Relaxed crystal structures

Zn3Mn9O16 (P-4m2), relaxed in r2SCAN:
{"group": "P-4m2", "cell": {"a": 5.71, "c": 9.311}, "sites": [["Zn", "1a", 0, 0, 0], ["Zn", "2g", 0, 0.5, 0.2492], ["Mn", "1c", 0.5, 0.5, 0.5], ["Mn", "4j", 0.2491, 0, 0.3726], ["Mn", "4k", 0.2497, 0.5, 0.8761], ["O", "4j", 0.2264, 0, 0.6209], ["O", "4j", 0.2744, 0, 0.1281], ["O", "4k", 0.2231, 0.5, 0.6336], ["O", "4k", 0.2747, 0.5, 0.1205]]}

BaCrF5 (P212121), relaxed in r2SCAN:
{"group": "P2_12_12_1", "cell": {"a": 4.91, "b": 5.708, "c": 13.93}, "sites": [["Ba", "4a", 0.2285, 0.1591, 0.1582], ["Cr", "4a", 0.1723, 0.1461, 0.4156], ["F", "4a", 0.0146, 0.8698, 0.0021], ["F", "4a", 0.0237, 0.8956, 0.4861], ["F", "4a", 0.128, 0.6505, 0.1685], ["F", "4a", 0.1736, 0.0736, 0.8298], ["F", "4a", 0.194, 0.6017, 0.8395]]}
